Relaxed surfaces of Hf2ZrC2 (C2/m)

Miller indices refer to the conventional cell with roughly a = 5.7 Å, b = 9.9 Å, c = 5.7 Å, beta = 109.4°. A slab's termination, or an adsorbate's site, needn't be the most stable one. Unless it was free, the lattice is the bulk crystal's, which may come from another functional.

A (10-1) slab (16 C, 16 Hf and 8 Zr atoms), relaxed in RPBE:
40
Lattice="6.6006 0 0 0 9.9302 0 0 0 22.3154" pbc="T T F"
C 0.016 1.662 7.603
Hf 1.576 3.395 7.641
C 3.246 4.965 7.584
C 6.59 4.965 7.579
Hf 1.576 6.535 7.641
C 0.016 8.268 7.603
Zr 1.59 0 7.72
Zr 5.071 0 7.659
Hf 4.983 3.376 7.767
Hf 4.983 6.554 7.767
C 1.655 0 9.936
C 4.962 0 9.946
Hf 6.573 1.605 9.912
Hf 6.573 8.325 9.912
Hf 3.356 1.594 10.044
C 4.949 3.3 9.981
Zr 3.347 4.965 9.988
C 4.949 6.63 9.981
Hf 3.356 8.336 10.044
Zr 6.539 4.965 10.058
Zr 1.713 0 12.257
Zr 4.904 0 12.327
C 3.303 1.665 12.334
Hf 4.896 3.371 12.271
Hf 4.896 6.559 12.271
C 3.303 8.265 12.334
Hf 1.678 3.36 12.404
C 3.29 4.965 12.369
C 6.596 4.965 12.379
Hf 1.678 6.57 12.404
Hf 3.269 1.589 14.548
Hf 3.269 8.341 14.548
Zr 0.061 4.965 14.595
C 1.661 0 14.736
C 5.006 0 14.732
Hf 0.074 1.57 14.674
C 1.635 3.303 14.712
Zr 3.181 4.965 14.656
C 1.635 6.627 14.712
Hf 0.074 8.36 14.674

A (10-1) slab with N added as an adsorbate (16 C, 16 Hf, 1 N and 8 Zr atoms), relaxed in RPBE with the first 20 atoms held:
41
Lattice="6.6006 0 0 0 9.9302 0 0 0 22.3154" pbc="T T F"
C 3.246 4.965 6.334
C 6.59 4.965 6.329
Zr 5.071 0 6.409
C 0.016 1.662 6.353
Hf 1.576 3.395 6.391
Hf 1.576 6.535 6.391
C 0.016 8.268 6.353
Zr 1.59 0 6.47
Hf 4.983 3.376 6.517
Hf 4.983 6.554 6.517
C 1.655 0 8.686
C 4.962 0 8.696
Hf 6.573 1.605 8.662
C 4.949 3.3 8.731
Zr 3.347 4.965 8.738
C 4.949 6.63 8.731
Hf 6.573 8.325 8.662
Hf 3.356 1.594 8.794
Zr 6.539 4.965 8.808
Hf 3.356 8.336 8.794
Hf 4.895 3.366 11.017
Zr 1.709 9.92 11.012
Zr 4.9 0.011 11.074
C 3.293 1.66 11.098
C 0.002 4.965 11.129
C 3.295 4.967 11.123
Hf 1.684 6.578 11.119
Hf 4.903 6.566 11.051
C 3.301 8.263 11.087
Hf 1.682 3.366 11.196
Hf 3.248 1.564 13.32
Zr 0.026 5.04 13.337
Hf 3.315 8.28 13.291
Zr 3.237 5.058 13.39
C 1.635 6.633 13.433
Hf 6.576 8.264 13.422
C 1.645 0 13.478
C 4.99 0.018 13.475
Hf 0.078 1.533 13.461
C 1.642 3.281 13.471
N 4.954 6.658 13.479

A (131) slab (16 C, 16 Hf and 8 Zr atoms), relaxed in RPBE:
40
Lattice="7.4017 0 0 3.0396 8.9856 0 0 0 22.1478" pbc="T T F"
C 8.613 7.1 7.538
C 4.103 1.109 7.555
C 2.652 4.148 7.572
Zr 3.358 6.426 7.588
C 4.126 8.584 7.552
Hf 6.281 0.235 7.68
Zr 1.906 1.814 7.651
Hf 4.735 3.27 7.678
Hf 7.971 4.951 7.672
Hf 6.4 7.962 7.7
Zr 4.049 1.155 9.908
C 1.856 1.865 9.908
C 4.845 3.362 9.877
Hf 2.625 4.01 9.874
C 7.858 4.874 9.886
Zr 5.648 5.577 9.936
C 6.371 7.86 9.919
Hf 4.252 8.673 9.909
Hf 7.096 2.727 9.958
Hf 8.496 7.053 9.969
Zr 6.339 0.338 12.24
Hf 1.774 1.806 12.239
C 7.057 2.618 12.228
Hf 4.932 3.426 12.178
Zr 7.781 4.901 12.211
Hf 6.332 7.752 12.19
C 4.171 8.614 12.239
C 5.57 5.605 12.262
Hf 3.402 6.469 12.274
C 8.583 7.117 12.271
Hf 7.029 2.516 14.448
Hf 4.108 1.258 14.468
Hf 5.458 5.527 14.476
Hf 8.693 7.208 14.47
Zr 4.121 8.664 14.497
C 6.286 0.383 14.593
C 1.901 1.895 14.596
C 4.815 3.379 14.61
Zr 2.668 4.052 14.56
C 3.374 6.331 14.576

A (131) slab with N added as an adsorbate (16 C, 16 Hf, 1 N and 8 Zr atoms), relaxed in RPBE with the first 20 atoms held:
41
Lattice="7.4017 0 0 3.0396 8.9856 0 0 0 22.1478" pbc="T T F"
C 4.103 1.109 6.305
C 2.652 4.148 6.322
Zr 3.358 6.426 6.338
C 8.613 7.1 6.288
C 4.126 8.584 6.302
Hf 6.281 0.235 6.43
Zr 1.906 1.814 6.401
Hf 4.735 3.27 6.428
Hf 7.971 4.951 6.422
Hf 6.4 7.962 6.45
C 4.845 3.362 8.627
Hf 2.625 4.01 8.624
C 7.858 4.874 8.636
Zr 4.049 1.155 8.658
C 1.856 1.865 8.658
Hf 7.096 2.727 8.708
Zr 5.648 5.577 8.686
Hf 8.496 7.053 8.719
C 6.371 7.86 8.669
Hf 4.252 8.673 8.659
Hf 4.926 3.424 10.926
Hf 6.33 7.758 10.931
Zr 6.328 0.34 11.039
Hf 1.784 1.803 10.989
C 7.06 2.624 10.983
Zr 7.783 4.899 10.978
C 5.578 5.605 11.013
Hf 3.422 6.471 11.038
C 8.588 7.118 11.019
C 4.159 8.613 11.021
Hf 7.078 2.649 13.191
Hf 5.551 5.477 13.232
Hf 8.644 7.067 13.213
Hf 4.138 1.304 13.295
C 1.917 1.891 13.335
C 4.843 3.383 13.34
Zr 2.563 4.128 13.33
C 3.368 6.34 13.33
Zr 4.067 8.68 13.289
C 6.273 0.382 13.359
N 7.792 4.885 13.4

A (131) slab with N added as an adsorbate (16 C, 16 Hf, 1 N and 8 Zr atoms), relaxed in RPBE with the first 20 atoms held:
41
Lattice="7.4017 0 0 3.0396 8.9856 0 0 0 22.1478" pbc="T T F"
C 4.103 1.109 6.305
C 2.652 4.148 6.322
Zr 3.358 6.426 6.338
C 8.613 7.1 6.288
C 4.126 8.584 6.302
Hf 6.281 0.235 6.43
Zr 1.906 1.814 6.401
Hf 4.735 3.27 6.428
Hf 7.971 4.951 6.422
Hf 6.4 7.962 6.45
C 4.845 3.362 8.627
Hf 2.625 4.01 8.624
C 7.858 4.874 8.636
Zr 4.049 1.155 8.658
C 1.856 1.865 8.658
Hf 7.096 2.727 8.708
Zr 5.648 5.577 8.686
Hf 8.496 7.053 8.719
C 6.371 7.86 8.669
Hf 4.252 8.673 8.659
Hf 4.93 3.433 10.945
Zr 6.353 0.342 10.98
Hf 1.778 1.817 10.985
C 7.051 2.613 10.999
Zr 7.781 4.893 10.952
C 5.58 5.614 11.016
Hf 3.395 6.459 11.033
C 8.587 7.119 11.014
Hf 6.335 7.759 10.961
C 4.165 8.611 10.992
Hf 4.053 1.106 13.228
Hf 6.994 2.488 13.217
Hf 5.501 5.641 13.225
Hf 8.593 7.249 13.209
Zr 4.208 8.614 13.232
C 6.255 0.38 13.309
C 1.887 1.893 13.339
C 3.387 6.323 13.322
C 4.829 3.362 13.379
Zr 2.742 4.028 13.378
N 6.401 7.851 13.361
